Relaxed structures: P63/mmc AgCoO2(10-10) on P42/mnm GeO2(110)

1 cell of AgCoO2(10-10) on 2 of GeO2(110), with [1-210] along [001]; the film is strained by +1.7% and +0.8% in the plane and −0.4% along its normal. The learned potential PET-MAD placed the film on the substrate, for up to three pairs of terminations. DFT then relaxed up to 6 Å on each side of the interface, with the rest of the substrate held and the rest of the film rigid, and the same atoms of each slab alone.

The interface (18 Ag, 18 Co, 24 Ge and 84 O atoms), relaxed in r2SCAN+rVV10:
144
Lattice="2.8753 0 0 0 12.4438 0 0 0 53.76" pbc="T T F"
O 2.872 0.003 6.632
O 2.872 6.225 6.632
O 1.437 1.957 7.731
O 1.436 4.259 7.721
Ge 1.435 6.22 7.707
O 1.437 8.179 7.731
O 1.436 10.481 7.721
Ge 1.435 12.442 7.707
Ge 2.874 3.109 8.017
Ge 2.874 9.331 8.017
O 0 6.217 9.073
O 0 12.438 9.073
O 2.875 3.111 9.814
O 2.875 9.333 9.814
Ge 2.875 -0.001 10.945
Ge 2.875 6.221 10.945
O 1.437 1.223 10.998
O 1.438 4.997 11.003
O 1.437 7.445 10.998
O 1.438 11.219 11.003
Ge 1.437 3.11 11.053
Ge 1.437 9.332 11.053
O 0 3.111 12.21
O 0 9.333 12.21
O 0 0 12.901
O 0 6.222 12.901
Ge 1.438 0 14.111
O 1.438 1.901 14.111
Ge 0 3.111 14.111
O 1.438 4.321 14.111
Ge 1.438 6.222 14.111
O 1.438 8.123 14.111
Ge 0 9.333 14.111
O 1.438 10.543 14.111
O 0 0 15.321
O 0 6.222 15.321
O 0 3.111 16.012
O 0 9.333 16.012
Ge 0 0 17.222
O 1.438 1.21 17.222
Ge 1.438 3.111 17.222
O 1.438 5.012 17.222
Ge 0 6.222 17.222
O 1.438 7.432 17.222
Ge 1.438 9.333 17.222
O 1.438 11.234 17.222
O 0 3.111 18.432
O 0 9.333 18.432
O 0 0 19.123
O 0 6.222 19.123
O 1.437 1.887 20.338
O 1.437 4.323 20.344
Ge 1.438 6.222 20.308
O 1.438 8.121 20.35
O 1.437 10.552 20.338
Ge 1.438 12.442 20.276
Ge 2.875 3.11 20.388
Ge 0 9.332 20.388
O 0 6.22 21.526
O 0 12.442 21.492
O 0 3.081 22.282
O 0 9.356 22.283
Ge 2.875 12.442 23.281
Ge 0 6.22 23.365
O 1.437 1.142 23.521
O 1.438 5.01 23.476
O 1.438 7.431 23.475
O 1.437 11.298 23.524
Ge 1.438 3.078 23.598
Ge 1.437 9.363 23.6
O 0.001 2.858 24.7
O 2.875 9.584 24.7
Ag 1.438 6.222 26.084
O 1.438 4.261 26.15
O 1.437 8.182 26.157
Co 0.001 3.255 26.68
Co 2.875 9.189 26.685
Ag 1.438 0 27.346
O 1.438 2.139 27.38
O 1.437 10.304 27.386
O 0.001 4.014 28.366
Ag 0 6.222 28.42
O 0 8.429 28.372
Co 1.439 3.056 29.11
Co 1.437 9.387 29.117
Ag 0 0 29.889
O 0.001 2.106 29.93
O 2.875 10.338 29.938
O 1.439 4.06 30.737
O 1.437 8.384 30.745
Ag 1.438 6.222 30.791
Co 0.001 3.11 31.555
Co 2.874 9.334 31.564
Ag 1.438 0 32.377
O 1.439 2.153 32.371
O 1.437 10.291 32.378
O 0 4.068 33.201
Ag 0 6.221 33.203
O 0 8.375 33.21
Co 1.439 3.11 34.016
Co 1.437 9.334 34.025
Ag 0.001 0 34.838
O 0.001 2.153 34.832
O 2.874 10.291 34.839
O 1.438 4.068 35.662
Ag 1.438 6.221 35.664
O 1.437 8.375 35.671
Co 0.001 3.11 36.477
Co 2.874 9.334 36.486
Ag 1.438 0 37.299
O 1.439 2.153 37.293
O 1.437 10.291 37.3
O 0 4.068 38.123
Ag 0 6.221 38.125
O 0 8.375 38.132
Co 1.439 3.11 38.938
Co 1.437 9.334 38.947
Ag 0.001 0 39.76
O 0.001 2.153 39.754
O 2.874 10.291 39.761
O 1.438 4.068 40.584
Ag 1.438 6.221 40.586
O 1.437 8.375 40.593
Co 0.001 3.11 41.399
Co 2.874 9.334 41.408
Ag 1.439 0.002 42.224
O 1.44 2.163 42.216
O 1.437 10.283 42.223
O 0.003 4.09 43.032
O 0 8.354 43.041
Ag 0.002 6.223 43.071
Co 1.44 3.147 43.844
Co 1.436 9.3 43.85
O 0.003 2.187 44.617
O 2.874 10.264 44.62
Ag 0.001 0.004 44.67
O 1.443 4.074 45.542
O 1.436 8.377 45.549
Ag 1.439 6.225 45.565
Co 0.004 2.977 46.263
Co 2.874 9.475 46.269
O 1.442 2.096 47.029
O 1.435 10.359 47.032
Ag 1.44 0.007 47.107

The strained slab of P63/mmc AgCoO2(10-10) alone (18 Ag, 18 Co and 36 O atoms), relaxed in r2SCAN+rVV10:
72
Lattice="2.8753 0 0 0 12.4438 0 0 0 34.56" pbc="T T F"
Ag 1.439 6.222 6.635
O 1.439 4.138 6.755
O 1.439 8.305 6.759
Co 0.001 3.241 7.51
Co 0.001 9.201 7.516
Ag 1.439 -0.001 8.218
O 1.439 2.144 8.219
O 1.439 10.298 8.226
O 0.001 4.045 9.146
Ag 0.001 6.221 9.06
O 0.001 8.396 9.152
Co 1.439 3.078 9.913
Co 1.438 9.362 9.919
O 0.001 2.121 10.724
O 0 10.317 10.733
Ag 0.001 12.441 10.705
O 1.439 4.067 11.54
Ag 1.438 6.22 11.527
O 1.437 8.372 11.547
Co 0.002 3.107 12.354
Co 2.875 9.331 12.362
O 1.439 2.151 13.17
O 1.437 10.289 13.177
Ag 1.439 12.441 13.175
O 0.001 4.065 13.999
Ag 0.001 6.218 14.001
O 0 8.372 14.008
Co 1.439 3.107 14.815
Co 1.437 9.331 14.823
O 0.001 2.151 15.631
O 2.874 10.289 15.638
Ag 0.001 12.441 15.636
O 1.438 4.065 16.46
Ag 1.438 6.218 16.462
O 1.438 8.372 16.469
Co 0.002 3.107 17.276
Co 2.875 9.331 17.284
O 1.439 2.151 18.092
O 1.437 10.289 18.099
Ag 1.439 12.441 18.097
O 0.001 4.065 18.921
Ag 0.001 6.218 18.923
O 0 8.372 18.93
Co 1.439 3.107 19.737
Co 1.437 9.331 19.745
O 0.001 2.151 20.553
O 2.874 10.289 20.56
Ag 0.001 12.441 20.558
O 1.438 4.065 21.382
Ag 1.438 6.218 21.384
O 1.438 8.372 21.391
Co 0.002 3.107 22.198
Co 2.875 9.331 22.206
Ag 1.439 -0.001 23.023
O 1.441 2.16 23.015
O 1.438 10.28 23.021
O 0.004 4.087 23.831
O 0.001 8.351 23.84
Ag 0.002 6.22 23.87
Co 1.441 3.145 24.642
Co 1.436 9.297 24.649
O 0.004 2.184 25.415
O 2.875 10.261 25.419
Ag 0.002 0.001 25.468
O 1.443 4.071 26.341
O 1.436 8.374 26.348
Ag 1.44 6.223 26.364
Co 0.005 2.974 27.062
Co 2.874 9.472 27.068
O 1.442 2.093 27.828
O 1.436 10.356 27.831
Ag 1.44 0.004 27.905
